Relaxed structures: P21/m Ir4Si5(001) on Fm-3m SrO(100)

3 cells of Ir4Si5(001) on 5 of SrO(100), with [010] along [011]; the film is strained by +3.0% and +0.8% in the plane and −0.8% along its normal. The learned potential PET-MAD placed the film on the substrate, for up to three pairs of terminations. DFT then relaxed up to 6 Å on each side of the interface, with the rest of the substrate held and the rest of the film rigid, and the same atoms of each slab alone.

The interface (24 Ir, 35 O, 30 Si and 35 Sr atoms), relaxed in r2SCAN+rVV10:
124
Lattice="3.6408 0 0 0 18.2039 0 0 0 43.2" pbc="T T F"
Sr 3.64 0 7.388
Sr 3.64 3.641 7.388
Sr 3.64 7.282 7.388
Sr 3.64 10.922 7.388
Sr 3.64 14.563 7.388
O 1.819 1.816 7.458
O 1.819 5.457 7.458
O 1.819 9.098 7.458
O 1.819 12.738 7.458
O 1.819 16.379 7.458
O 3.639 0.001 9.939
Sr 1.821 1.822 9.938
O 3.639 3.642 9.939
Sr 1.821 5.463 9.938
O 3.639 7.283 9.939
Sr 1.821 9.104 9.938
O 3.639 10.924 9.939
Sr 1.821 12.744 9.938
O 3.639 14.565 9.939
Sr 1.821 16.385 9.938
Sr 0 0 12.519
O 1.82 1.82 12.519
Sr 0 3.641 12.519
O 1.82 5.461 12.519
Sr 0 7.282 12.519
O 1.82 9.102 12.519
Sr 0 10.922 12.519
O 1.82 12.743 12.519
Sr 0 14.563 12.519
O 1.82 16.384 12.519
O 0 0 15.093
Sr 1.82 1.82 15.093
O 0 3.641 15.093
Sr 1.82 5.461 15.093
O 0 7.282 15.093
Sr 1.82 9.102 15.093
O 0 10.922 15.093
Sr 1.82 12.743 15.093
O 0 14.563 15.093
Sr 1.82 16.384 15.093
Sr 0 0 17.668
O 1.82 1.82 17.668
Sr 0 3.641 17.668
O 1.82 5.461 17.668
Sr 0 7.282 17.668
O 1.82 9.102 17.668
Sr 0 10.922 17.668
O 1.82 12.743 17.668
Sr 0 14.563 17.668
O 1.82 16.384 17.668
Sr 1.821 1.734 20.14
O 0.001 3.695 20.213
Sr 1.821 12.757 20.154
O 0.001 14.639 20.202
Sr 1.821 16.388 20.22
O 0.001 18.142 20.213
Sr 1.821 5.428 20.33
O 0.001 10.87 20.281
Sr 1.821 9.168 20.414
O 0.001 7.277 20.617
O 1.822 12.945 22.449
O 1.822 1.687 22.471
Sr 0.001 3.272 22.713
Sr 0.001 14.544 22.788
Sr 0.001 0.054 22.972
Sr 0.002 11.369 23.019
O 1.822 5.12 23.065
O 1.822 16.377 23.055
Sr 0.001 7.244 23.173
O 1.822 9.349 23.231
Si 1.822 4.638 24.749
Si 1.822 16.408 24.795
Si 1.822 9.918 24.879
Si 0.002 1.453 25.715
Si 0.002 13.401 25.718
Ir 0.002 3.76 26.063
Si 0.002 7.459 26.061
Ir 1.822 12.072 26.128
Ir 0.002 15.736 26.123
Ir 1.822 0.112 26.179
Ir 0.002 9.72 26.257
Ir 1.822 6.197 26.367
Si 1.823 2.427 27.315
Si 1.822 14.479 27.309
Si 1.822 8.527 27.528
Si 0.002 11.433 28.046
Si 0.002 17.463 28.022
Si 0.002 5.316 28.105
Ir 1.823 0.599 28.923
Ir 0.002 3.05 28.922
Ir 1.823 12.734 28.923
Ir 0.002 15.193 28.935
Ir 1.823 6.656 29.03
Ir 0.002 9.146 29.025
Si 1.823 4.36 29.909
Si 1.823 10.487 29.912
Si 1.823 16.525 29.864
Si 0.003 1.266 30.604
Si 0.003 7.334 30.604
Si 0.003 13.402 30.604
Ir 1.822 6.032 31.699
Ir 1.822 12.1 31.699
Ir 1.822 18.168 31.699
Ir 0.001 3.615 31.751
Ir 0.001 9.683 31.751
Ir 0.001 15.751 31.751
Si 1.823 2.265 32.283
Si 1.823 8.333 32.283
Si 1.823 14.401 32.283
Si 0.001 5.538 33.302
Si 0.001 11.606 33.302
Si 0.001 17.674 33.302
Si 0.005 2.785 34.053
Si 0.005 8.854 34.053
Si 0.005 14.921 34.053
Ir 1.823 1.268 34.395
Ir 1.823 7.335 34.395
Ir 1.823 13.403 34.395
Ir 0.002 4.662 35.455
Ir 0.002 10.729 35.455
Ir 0.002 16.797 35.455
Si 1.825 3.241 35.799
Si 1.825 9.309 35.799
Si 1.825 15.377 35.799

The strained slab of P21/m Ir4Si5(001) alone (24 Ir and 30 Si atoms), relaxed in r2SCAN+rVV10:
54
Lattice="3.6408 0 0 0 18.2039 0 0 0 24" pbc="T T F"
Si 1.821 4.248 6.57
Si 1.821 10.316 6.57
Si 1.821 16.384 6.57
Si 0.001 1.344 7.3
Si 0.001 7.412 7.3
Si 0.001 13.48 7.3
Ir 1.821 0.069 7.919
Ir 0.001 3.642 7.896
Ir 1.821 6.137 7.919
Ir 0.001 9.71 7.896
Ir 1.821 12.205 7.919
Ir 0.001 15.778 7.896
Si 1.821 2.339 9.017
Si 1.821 8.407 9.017
Si 1.821 14.475 9.017
Si 0.001 5.328 9.738
Si 0.001 11.396 9.738
Si 0.001 17.464 9.738
Ir 1.821 0.58 10.644
Ir 1.821 6.648 10.644
Ir 1.821 12.716 10.644
Ir 0.001 3.046 10.659
Ir 0.001 9.114 10.659
Ir 0.001 15.182 10.659
Si 1.821 4.368 11.563
Si 1.821 10.436 11.563
Si 1.821 16.504 11.563
Si 0.001 1.247 12.286
Si 0.001 7.315 12.286
Si 0.001 13.383 12.286
Ir 3.64 3.595 13.433
Ir 1.82 6.013 13.38
Ir 3.64 9.664 13.433
Ir 1.82 12.081 13.38
Ir 3.64 15.732 13.433
Ir 1.82 18.149 13.38
Si 1.821 2.246 13.964
Si 1.821 8.314 13.964
Si 1.821 14.382 13.964
Si 3.64 5.519 14.983
Si 3.64 11.587 14.983
Si 3.64 17.655 14.983
Si 0.003 2.766 15.734
Si 0.003 8.834 15.734
Si 0.003 14.902 15.734
Ir 1.821 1.248 16.077
Ir 1.821 7.316 16.077
Ir 1.821 13.384 16.077
Ir 0 4.642 17.137
Ir 0 10.71 17.137
Ir 0 16.778 17.137
Si 1.823 3.222 17.48
Si 1.823 9.29 17.48
Si 1.823 15.358 17.48

The interface (24 Ir, 35 O, 30 Si and 35 Sr atoms), relaxed in r2SCAN+rVV10:
124
Lattice="3.6408 0 0 0 18.2039 0 0 0 43.2" pbc="T T F"
Sr 3.64 0 7.191
Sr 3.64 3.641 7.191
Sr 3.64 7.282 7.191
Sr 3.64 10.922 7.191
Sr 3.64 14.563 7.191
O 1.819 1.816 7.262
O 1.819 5.457 7.262
O 1.819 9.098 7.262
O 1.819 12.738 7.262
O 1.819 16.379 7.262
O 3.639 0.001 9.742
Sr 1.821 1.822 9.741
O 3.639 3.642 9.742
Sr 1.821 5.463 9.741
O 3.639 7.283 9.742
Sr 1.821 9.104 9.741
O 3.639 10.924 9.742
Sr 1.821 12.744 9.741
O 3.639 14.565 9.742
Sr 1.821 16.385 9.741
Sr 0 0 12.322
O 1.82 1.82 12.322
Sr 0 3.641 12.322
O 1.82 5.461 12.322
Sr 0 7.282 12.322
O 1.82 9.102 12.322
Sr 0 10.922 12.322
O 1.82 12.743 12.322
Sr 0 14.563 12.322
O 1.82 16.384 12.322
O 0 0 14.897
Sr 1.82 1.82 14.897
O 0 3.641 14.897
Sr 1.82 5.461 14.897
O 0 7.282 14.897
Sr 1.82 9.102 14.897
O 0 10.922 14.897
Sr 1.82 12.743 14.897
O 0 14.563 14.897
Sr 1.82 16.384 14.897
Sr 0 0 17.471
O 1.82 1.82 17.471
Sr 0 3.641 17.471
O 1.82 5.461 17.471
Sr 0 7.282 17.471
O 1.82 9.102 17.471
Sr 0 10.922 17.471
O 1.82 12.743 17.471
Sr 0 14.563 17.471
O 1.82 16.384 17.471
Sr 1.822 1.76 20.01
O 0.002 3.638 19.981
Sr 1.822 5.476 19.994
Sr 1.824 12.691 20.023
O 0.003 14.636 20.043
Sr 1.823 16.428 19.991
O 0.002 18.114 20.027
O 0.003 10.914 20.05
O 0.002 7.363 20.196
Sr 1.823 9.167 20.17
O 1.822 1.713 22.377
O 1.821 5.424 22.385
O 1.828 12.871 22.416
Sr 0.005 3.572 22.473
Sr 0.007 14.541 22.508
Sr 3.64 6.987 22.777
Sr 0.001 0.194 23.036
O 1.831 9.473 23.13
Sr 0.009 11.326 23.126
O 1.828 16.358 23.172
Si 1.832 9.306 24.818
Si 1.831 15.971 24.842
Si 1.835 3.656 25.222
Ir 0.015 2.249 25.504
Ir 0.011 14.499 25.481
Ir 0.012 8.07 25.565
Ir 1.834 11.617 26.384
Ir 1.833 17.9 26.454
Ir 1.835 5.647 26.57
Si 0.013 10.115 26.672
Si 0.013 16.397 26.724
Si 0.015 4.125 26.897
Si 0.014 13.305 27.541
Si 0.014 1.259 27.612
Si 0.014 7.216 27.698
Si 1.834 10.588 28.496
Si 1.834 16.687 28.516
Si 1.835 4.52 28.63
Ir 0.014 15.34 29.021
Ir 0.014 3.182 29.134
Ir 0.014 9.256 29.061
Ir 1.834 12.878 29.146
Ir 1.834 0.76 29.186
Ir 1.834 6.815 29.221
Si 0.014 5.493 30.271
Si 0.014 11.561 30.271
Si 0.014 17.629 30.271
Si 1.833 2.349 30.99
Si 1.833 8.417 30.99
Si 1.833 14.485 30.99
Ir 1.835 0.064 31.888
Ir 0.011 3.676 31.886
Ir 1.835 6.132 31.888
Ir 0.011 9.744 31.886
Ir 1.835 12.2 31.888
Ir 0.011 15.812 31.886
Si 0.016 1.384 32.813
Si 0.016 7.452 32.813
Si 0.016 13.52 32.813
Si 1.834 4.368 33.539
Si 1.834 10.436 33.539
Si 1.834 16.504 33.539
Ir 1.832 0.593 34.605
Ir 0.012 3.07 34.647
Ir 1.832 6.661 34.605
Ir 0.012 9.138 34.647
Ir 1.832 12.729 34.605
Ir 0.012 15.206 34.647
Si 0.013 5.373 35.234
Si 0.013 11.441 35.234
Si 0.013 17.509 35.234
Si 1.832 2.457 36.033
Si 1.832 8.525 36.033
Si 1.832 14.593 36.033

The strained slab of P21/m Ir4Si5(001) alone (24 Ir and 30 Si atoms), relaxed in r2SCAN+rVV10:
54
Lattice="3.6408 0 0 0 18.2039 0 0 0 24" pbc="T T F"
Si 1.838 3.6 6.499
Si 1.838 9.668 6.499
Si 1.838 15.736 6.499
Ir 0.018 2.203 6.837
Ir 0.018 8.271 6.837
Ir 0.018 14.338 6.837
Ir 1.838 5.545 7.951
Ir 1.838 11.613 7.951
Ir 1.838 17.681 7.951
Si 0.018 4.038 8.27
Si 0.018 10.106 8.27
Si 0.018 16.174 8.27
Si 0.018 1.274 8.986
Si 0.018 7.342 8.985
Si 0.018 13.41 8.985
Si 1.838 4.554 10.045
Si 1.838 10.622 10.044
Si 1.838 16.69 10.044
Ir 1.838 0.792 10.61
Ir 0.018 3.207 10.564
Ir 1.838 6.86 10.61
Ir 0.018 9.275 10.564
Ir 1.838 12.928 10.61
Ir 0.018 15.343 10.564
Si 0.018 5.546 11.716
Si 0.018 11.614 11.716
Si 0.018 17.682 11.716
Si 1.837 2.402 12.435
Si 1.837 8.47 12.435
Si 1.837 14.538 12.435
Ir 1.839 0.117 13.332
Ir 0.015 3.729 13.331
Ir 1.839 6.185 13.332
Ir 0.015 9.797 13.331
Ir 1.839 12.253 13.332
Ir 0.015 15.865 13.331
Si 0.02 1.437 14.258
Si 0.02 7.505 14.258
Si 0.02 13.573 14.258
Si 1.838 4.421 14.984
Si 1.838 10.489 14.984
Si 1.838 16.557 14.984
Ir 1.836 0.646 16.049
Ir 1.836 6.714 16.049
Ir 1.836 12.782 16.049
Ir 0.016 3.123 16.091
Ir 0.016 9.191 16.091
Ir 0.016 15.259 16.091
Si 0.017 5.427 16.679
Si 0.017 11.495 16.679
Si 0.017 17.562 16.679
Si 1.836 2.51 17.478
Si 1.836 8.578 17.478
Si 1.836 14.646 17.478

The interface (24 Ir, 35 O, 30 Si and 35 Sr atoms), relaxed in r2SCAN+rVV10:
124
Lattice="3.6408 0 0 0 18.2039 0 0 0 43.2" pbc="T T F"
Sr 3.64 0 7.332
Sr 3.64 3.641 7.332
Sr 3.64 7.282 7.332
Sr 3.64 10.922 7.332
Sr 3.64 14.563 7.332
O 1.819 1.816 7.403
O 1.819 5.457 7.403
O 1.819 9.098 7.403
O 1.819 12.738 7.403
O 1.819 16.379 7.403
O 3.639 0.001 9.883
Sr 1.821 1.822 9.882
O 3.639 3.642 9.883
Sr 1.821 5.463 9.882
O 3.639 7.283 9.883
Sr 1.821 9.104 9.882
O 3.639 10.924 9.883
Sr 1.821 12.744 9.882
O 3.639 14.565 9.883
Sr 1.821 16.385 9.882
Sr 0 0 12.463
O 1.82 1.82 12.463
Sr 0 3.641 12.463
O 1.82 5.461 12.463
Sr 0 7.282 12.463
O 1.82 9.102 12.463
Sr 0 10.922 12.463
O 1.82 12.743 12.463
Sr 0 14.563 12.463
O 1.82 16.384 12.463
O 0 0 15.038
Sr 1.82 1.82 15.038
O 0 3.641 15.038
Sr 1.82 5.461 15.038
O 0 7.282 15.038
Sr 1.82 9.102 15.038
O 0 10.922 15.038
Sr 1.82 12.743 15.038
O 0 14.563 15.038
Sr 1.82 16.384 15.038
Sr 0 0 17.612
O 1.82 1.82 17.612
Sr 0 3.641 17.612
O 1.82 5.461 17.612
Sr 0 7.282 17.612
O 1.82 9.102 17.612
Sr 0 10.922 17.612
O 1.82 12.743 17.612
Sr 0 14.563 17.612
O 1.82 16.384 17.612
Sr 1.82 5.456 20.141
Sr 1.82 12.711 20.149
O 0 14.575 20.131
O 0 3.622 20.215
O 0 7.339 20.164
Sr 1.821 9.132 20.176
O 0 10.845 20.204
Sr 1.821 16.387 20.16
O 0 0.061 20.27
Sr 1.821 1.848 20.265
O 1.82 5.553 22.524
O 1.821 12.651 22.51
Sr 0 14.513 22.65
O 1.821 16.364 22.6
Sr 0 7.266 22.669
Sr 0.001 18.071 22.849
Sr 3.64 3.829 22.853
Sr 0 11.004 22.924
O 1.819 2.032 23.073
O 1.819 9.088 23.1
Ir 1.819 2.349 25.297
Ir 1.819 8.804 25.294
Ir 1.819 14.858 25.482
Si 3.639 7.259 25.646
Si 3.639 0.815 25.703
Si 3.639 13.374 25.663
Si 3.639 3.989 26.274
Si 3.639 10.252 26.286
Si 3.639 16.432 26.329
Si 1.819 7.484 27.33
Si 1.819 1.354 27.411
Si 1.819 13.581 27.414
Ir 3.639 6.084 27.722
Ir 3.639 12.187 27.788
Ir 1.819 3.657 27.949
Ir 3.639 0.025 27.959
Ir 1.819 9.752 27.989
Ir 1.819 15.867 28.061
Si 3.639 2.364 29.054
Si 3.639 8.444 29.055
Si 3.639 14.547 29.073
Si 1.817 5.311 29.752
Si 1.817 11.388 29.779
Si 1.817 17.464 29.828
Ir 3.636 0.577 30.655
Ir 1.821 3.039 30.705
Ir 3.636 6.645 30.655
Ir 1.821 9.107 30.705
Ir 3.636 12.713 30.655
Ir 1.821 15.175 30.705
Si 0.002 4.352 31.568
Si 0.002 10.42 31.568
Si 0.002 16.488 31.568
Si 1.821 1.219 32.296
Si 1.821 7.287 32.296
Si 1.821 13.355 32.296
Ir 0 5.952 33.336
Ir 0 12.02 33.336
Ir 0 18.088 33.336
Ir 1.818 3.576 33.518
Ir 1.818 9.644 33.518
Ir 1.818 15.712 33.518
Si 3.64 2.218 33.95
Si 3.64 8.286 33.95
Si 3.64 14.354 33.95
Si 1.818 5.527 34.981
Si 1.818 11.595 34.981
Si 1.818 17.663 34.981
Si 1.82 2.517 35.78
Si 1.82 8.585 35.78
Si 1.82 14.653 35.78
Ir 3.639 1.047 35.897
Ir 3.639 7.115 35.897
Ir 3.639 13.183 35.897

The strained slab of P21/m Ir4Si5(001) alone (24 Ir and 30 Si atoms), relaxed in r2SCAN+rVV10:
54
Lattice="3.6408 0 0 0 18.2039 0 0 0 24" pbc="T T F"
Ir 1.814 2.663 6.777
Ir 1.814 8.731 6.777
Ir 1.814 14.799 6.777
Si 3.634 1.185 6.889
Si 3.634 7.253 6.889
Si 3.634 13.321 6.889
Si 3.634 4.23 7.628
Si 3.634 10.298 7.628
Si 3.634 16.366 7.628
Si 1.814 1.458 8.704
Si 1.814 7.526 8.704
Si 1.814 13.594 8.704
Ir 3.634 0.095 9.138
Ir 3.634 6.163 9.138
Ir 3.634 12.231 9.138
Ir 1.814 3.771 9.356
Ir 1.814 9.839 9.356
Ir 1.814 15.907 9.356
Si 3.634 2.439 10.37
Si 3.634 8.507 10.37
Si 3.634 14.575 10.37
Si 1.812 5.387 11.112
Si 1.812 11.455 11.112
Si 1.812 17.523 11.112
Ir 3.63 0.637 11.981
Ir 1.816 3.099 12.031
Ir 3.63 6.705 11.981
Ir 1.816 9.167 12.031
Ir 3.63 12.773 11.981
Ir 1.816 15.235 12.031
Si 3.637 4.412 12.895
Si 3.637 10.48 12.895
Si 3.637 16.548 12.895
Si 1.815 1.279 13.622
Si 1.815 7.347 13.622
Si 1.815 13.415 13.622
Ir 3.635 6.013 14.662
Ir 3.635 12.081 14.662
Ir 3.635 18.149 14.662
Ir 1.812 3.636 14.844
Ir 1.812 9.704 14.844
Ir 1.812 15.772 14.844
Si 3.634 2.278 15.277
Si 3.634 8.346 15.277
Si 3.634 14.414 15.277
Si 1.812 5.587 16.307
Si 1.812 11.655 16.307
Si 1.812 17.723 16.307
Si 1.815 2.577 17.106
Si 1.815 8.645 17.106
Si 1.815 14.713 17.106
Ir 3.634 1.107 17.224
Ir 3.634 7.175 17.224
Ir 3.634 13.243 17.224
